Relaxed structures: I41md TaP(001) on Amm2 La4O4Se3(110)

12 cells of TaP(001) on 1 of La4O4Se3(110), with [010] along [1-10]; the film is strained by −0.9% and −4.9% in the plane and +2.9% along its normal. The learned potential PET-MAD placed the film on the substrate, for up to three pairs of terminations. DFT then relaxed up to 6 Å on each side of the interface, with the rest of the substrate held and the rest of the film rigid, and the same atoms of each slab alone.

The interface (40 La, 40 O, 60 P, 30 Se and 60 Ta atoms), relaxed in r2SCAN+rVV10:
230
Lattice="9.4647 0 0 0 13.1573 0 0 0 46.08" pbc="T T F"
Se 8.002 4.89 6.751
O 7.814 1.245 6.899
La 3.286 2.443 7.062
O 1.55 1.464 7.679
Se 1.883 10.691 7.667
La 6.402 0.029 7.754
Se 5.858 4.38 7.785
La 1.101 6.614 7.898
O 5.747 8.106 7.877
O 4.274 1.089 8.403
La 8.922 2.4 8.419
O 9.07 7.754 8.717
La 4.16 9.133 8.827
Se 8.405 11.264 8.909
Se 2.724 4.254 9.255
La 6.93 6.918 9.265
O 2.303 7.627 9.432
La 2.215 13.111 9.454
O 7.051 1.351 9.576
Se 6.172 11.197 10.06
O 0.472 1.209 10.394
La 0.5 9.067 10.413
La 5.138 2.399 10.481
O 5.056 7.72 10.568
Se 9.194 4.721 10.719
O 3.272 1.158 11.269
La 8.023 0.185 11.382
La 3.243 6.551 11.403
O 7.984 8.139 11.391
Se 3.299 10.734 11.425
Se 6.941 4.67 11.792
La 1.439 2.427 12.197
O 1.397 7.76 12.246
O 6.033 1.182 12.292
La 5.978 9.021 12.318
Se 0.546 11.293 12.654
La 4.157 0 13.191
O 8.889 1.531 13.191
Se 4.157 4.079 13.191
La 8.889 6.819 13.191
O 4.157 7.721 13.191
Se 7.768 11.293 13.729
O 2.281 1.182 14.091
O 6.918 7.76 14.137
La 2.337 9.021 14.064
La 6.862 2.442 14.163
Se 1.431 4.714 14.498
La 0.309 0.24 15.036
O 5.042 1.143 15.036
La 5.042 6.578 15.036
O 0.309 8.11 15.036
Se 5.042 10.658 15.036
Se 8.653 4.714 15.574
La 3.221 2.442 15.909
O 3.166 7.76 15.936
O 7.802 1.182 15.982
La 7.747 9.021 16.008
Se 2.315 11.293 16.343
La 5.926 0 16.881
O 1.194 1.531 16.881
Se 5.926 4.079 16.881
La 1.194 6.819 16.881
O 5.926 7.721 16.881
Se 0.073 11.293 17.419
O 4.05 1.182 17.78
O 8.687 7.76 17.826
La 4.106 9.021 17.754
La 8.632 2.442 17.853
Se 3.2 4.714 18.188
La 2.079 0.24 18.726
O 6.811 1.143 18.726
La 6.811 6.578 18.726
O 2.079 8.11 18.726
Se 6.811 10.658 18.726
Se 0.957 4.714 19.264
O 4.973 7.75 19.592
O 0.061 1.192 19.743
La 4.891 2.433 19.67
La 0.102 9.049 19.655
Se 4.197 11.323 20.071
La 3.033 6.742 20.511
O 7.777 7.725 20.519
La 7.571 0.104 20.633
O 2.872 1.473 20.587
Se 7.705 4.133 20.626
Se 1.938 11.244 21.06
La 5.932 9.03 21.339
O 1.089 7.716 21.55
O 5.63 1.185 21.607
La 0.88 2.478 21.56
Se 4.36 4.409 21.923
Se 8.564 10.721 22.245
La 8.71 6.545 22.273
O 4.01 7.975 22.255
O 8.278 1.357 22.524
La 3.586 0.275 22.652
O 6.842 7.688 23.101
O 1.552 1.124 23.193
La 2.139 8.96 23.31
La 6.394 2.552 23.35
La 5.023 6.513 23.996
La 9.228 0.011 24.152
O 4.392 1.573 24.598
Se 8.277 4.669 24.608
Se 5.647 11.47 24.613
Se 2.352 4.822 24.661
O 0.444 8.076 24.734
La 7.749 9.237 24.67
Se 2.218 11.535 24.761
O 3.539 8.073 24.949
Ta 3.949 1.6 26.437
Ta 0.724 4.796 26.662
Ta 0.644 8.126 26.665
Ta 3.879 4.835 26.814
Ta 6.94 4.872 26.777
Ta 3.935 8.138 26.787
Ta 3.892 11.466 26.75
Ta 0.69 1.602 26.919
Ta 7.082 1.569 26.862
Ta 0.706 11.44 26.885
Ta 7.044 11.473 26.887
Ta 7.005 8.133 27.059
P 2.321 3.212 27.702
P 5.435 3.176 27.735
P 8.639 6.436 27.737
P 2.262 6.509 27.732
P 2.299 9.754 27.743
P 2.341 13.13 27.699
P 5.423 13.133 27.718
P 8.577 3.256 27.754
P 5.405 6.466 27.802
P 5.424 9.843 27.8
P 8.627 9.803 27.772
P 8.621 13.1 27.772
Ta 0.722 3.198 29.668
Ta 3.868 3.224 29.689
Ta 7.015 3.212 29.693
Ta 0.711 6.486 29.697
Ta 3.848 6.492 29.713
Ta 7.028 6.495 29.7
Ta 0.719 9.799 29.706
Ta 3.861 9.793 29.713
Ta 7.026 9.795 29.718
Ta 0.731 13.094 29.682
Ta 3.873 13.076 29.684
Ta 7.017 13.086 29.689
P 2.306 1.57 30.697
P 5.438 1.567 30.698
P 8.602 1.571 30.699
P 2.279 4.846 30.699
P 8.605 4.844 30.7
P 5.444 4.853 30.703
P 2.284 8.143 30.7
P 5.435 8.143 30.703
P 8.611 8.143 30.7
P 2.292 11.446 30.699
P 5.446 11.445 30.705
P 8.609 11.446 30.697
Ta 2.291 3.212 32.599
Ta 5.446 3.212 32.599
Ta 8.6 3.212 32.599
Ta 2.291 6.501 32.599
Ta 5.446 6.501 32.599
Ta 8.6 6.501 32.599
Ta 2.291 9.791 32.599
Ta 5.446 9.791 32.599
Ta 8.6 9.791 32.599
Ta 2.291 13.08 32.599
Ta 5.446 13.08 32.599
Ta 8.6 13.08 32.599
P 0.714 1.567 33.601
P 3.869 1.567 33.601
P 7.024 1.567 33.601
P 0.714 4.856 33.601
P 3.869 4.856 33.601
P 7.024 4.856 33.601
P 0.714 8.146 33.601
P 3.869 8.146 33.601
P 7.024 8.146 33.601
P 0.714 11.435 33.601
P 3.869 11.435 33.601
P 7.024 11.435 33.601
Ta 2.292 1.557 35.519
Ta 5.447 1.557 35.519
Ta 8.601 1.557 35.519
Ta 2.292 4.846 35.519
Ta 5.447 4.846 35.519
Ta 8.601 4.846 35.519
Ta 2.292 8.136 35.519
Ta 5.447 8.136 35.519
Ta 8.601 8.136 35.519
Ta 2.292 11.425 35.519
Ta 5.447 11.425 35.519
Ta 8.601 11.425 35.519
P 0.715 3.202 36.521
P 3.87 3.202 36.521
P 7.025 3.202 36.521
P 0.715 6.491 36.521
P 3.87 6.491 36.521
P 7.025 6.491 36.521
P 0.715 9.78 36.521
P 3.87 9.78 36.521
P 7.025 9.78 36.521
P 0.715 13.07 36.521
P 3.87 13.07 36.521
P 7.025 13.07 36.521
Ta 0.715 1.554 38.452
Ta 3.87 1.554 38.452
Ta 7.025 1.554 38.452
Ta 0.715 4.843 38.452
Ta 3.87 4.843 38.452
Ta 7.025 4.843 38.452
Ta 0.715 8.133 38.452
Ta 3.87 8.133 38.452
Ta 7.025 8.133 38.452
Ta 0.715 11.422 38.452
Ta 3.87 11.422 38.452
Ta 7.025 11.422 38.452
P 2.29 3.2 39.442
P 5.445 3.2 39.442
P 8.6 3.2 39.442
P 2.29 6.489 39.442
P 5.445 6.489 39.442
P 8.6 6.489 39.442
P 2.29 9.778 39.442
P 5.445 9.778 39.442
P 8.6 9.778 39.442
P 2.29 13.068 39.442
P 5.445 13.068 39.442
P 8.6 13.068 39.442

The strained slab of I41md TaP(001) alone (60 P and 60 Ta atoms), relaxed in r2SCAN+rVV10:
120
Lattice="9.4647 0 0 0 13.1573 0 0 0 25.6" pbc="T T F"
Ta 3.858 1.549 6.434
Ta 7.013 1.549 6.434
Ta 0.703 1.55 6.434
Ta 0.703 4.837 6.434
Ta 3.858 4.838 6.434
Ta 7.013 4.838 6.434
Ta 0.703 8.129 6.434
Ta 3.858 8.128 6.434
Ta 7.013 8.128 6.434
Ta 0.703 11.416 6.434
Ta 3.858 11.416 6.434
Ta 7.013 11.417 6.434
P 2.28 3.194 7.349
P 5.435 3.194 7.349
P 8.59 3.194 7.349
P 2.28 6.483 7.348
P 5.435 6.483 7.348
P 8.59 6.483 7.348
P 2.28 9.772 7.349
P 5.435 9.772 7.349
P 8.59 9.772 7.349
P 2.28 13.062 7.348
P 5.435 13.062 7.348
P 8.59 13.062 7.348
Ta 0.703 3.193 9.289
Ta 3.858 3.193 9.289
Ta 7.013 3.193 9.289
Ta 0.703 6.482 9.288
Ta 3.858 6.482 9.288
Ta 7.013 6.482 9.288
Ta 0.703 9.772 9.289
Ta 3.858 9.772 9.289
Ta 7.013 9.772 9.289
Ta 0.703 13.061 9.288
Ta 3.858 13.061 9.288
Ta 7.013 13.061 9.288
P 2.28 1.548 10.296
P 5.435 1.548 10.296
P 8.59 1.548 10.296
P 2.28 4.838 10.296
P 5.435 4.838 10.296
P 8.59 4.838 10.296
P 2.28 8.127 10.296
P 5.435 8.127 10.296
P 8.59 8.127 10.296
P 2.28 11.417 10.296
P 5.435 11.417 10.296
P 8.59 11.417 10.296
Ta 2.28 3.193 12.189
Ta 5.435 3.193 12.189
Ta 8.59 3.193 12.189
Ta 2.28 6.483 12.189
Ta 5.435 6.483 12.189
Ta 8.59 6.483 12.189
Ta 2.28 9.772 12.189
Ta 5.435 9.772 12.189
Ta 8.59 9.772 12.189
Ta 2.28 13.061 12.189
Ta 5.435 13.061 12.189
Ta 8.59 13.061 12.189
P 0.704 1.548 13.191
P 3.858 1.548 13.191
P 7.013 1.548 13.191
P 0.704 4.838 13.191
P 3.858 4.838 13.191
P 7.013 4.838 13.191
P 0.704 8.127 13.191
P 3.858 8.127 13.191
P 7.013 8.127 13.191
P 0.704 11.416 13.191
P 3.858 11.416 13.191
P 7.013 11.416 13.191
Ta 2.281 1.538 15.109
Ta 5.436 1.538 15.109
Ta 8.591 1.538 15.109
Ta 2.281 4.827 15.109
Ta 5.436 4.827 15.109
Ta 8.591 4.827 15.109
Ta 2.281 8.117 15.109
Ta 5.436 8.117 15.109
Ta 8.591 8.117 15.109
Ta 2.281 11.406 15.109
Ta 5.436 11.406 15.109
Ta 8.591 11.406 15.109
P 0.705 3.183 16.111
P 3.86 3.183 16.111
P 7.015 3.183 16.111
P 0.705 6.472 16.111
P 3.86 6.472 16.111
P 7.015 6.472 16.111
P 0.705 9.762 16.111
P 3.86 9.762 16.111
P 7.015 9.762 16.111
P 0.705 13.051 16.111
P 3.86 13.051 16.111
P 7.015 13.051 16.111
Ta 0.705 1.535 18.041
Ta 3.86 1.535 18.041
Ta 7.014 1.535 18.041
Ta 0.705 4.825 18.041
Ta 3.86 4.825 18.041
Ta 7.014 4.825 18.041
Ta 0.705 8.114 18.041
Ta 3.86 8.114 18.041
Ta 7.014 8.114 18.041
Ta 0.705 11.403 18.041
Ta 3.86 11.403 18.041
Ta 7.014 11.403 18.041
P 2.28 3.181 19.032
P 5.435 3.181 19.032
P 8.59 3.181 19.032
P 2.28 6.47 19.032
P 5.435 6.47 19.032
P 8.59 6.47 19.032
P 2.28 9.759 19.032
P 5.435 9.759 19.032
P 8.59 9.759 19.032
P 2.28 13.049 19.032
P 5.435 13.049 19.032
P 8.59 13.049 19.032
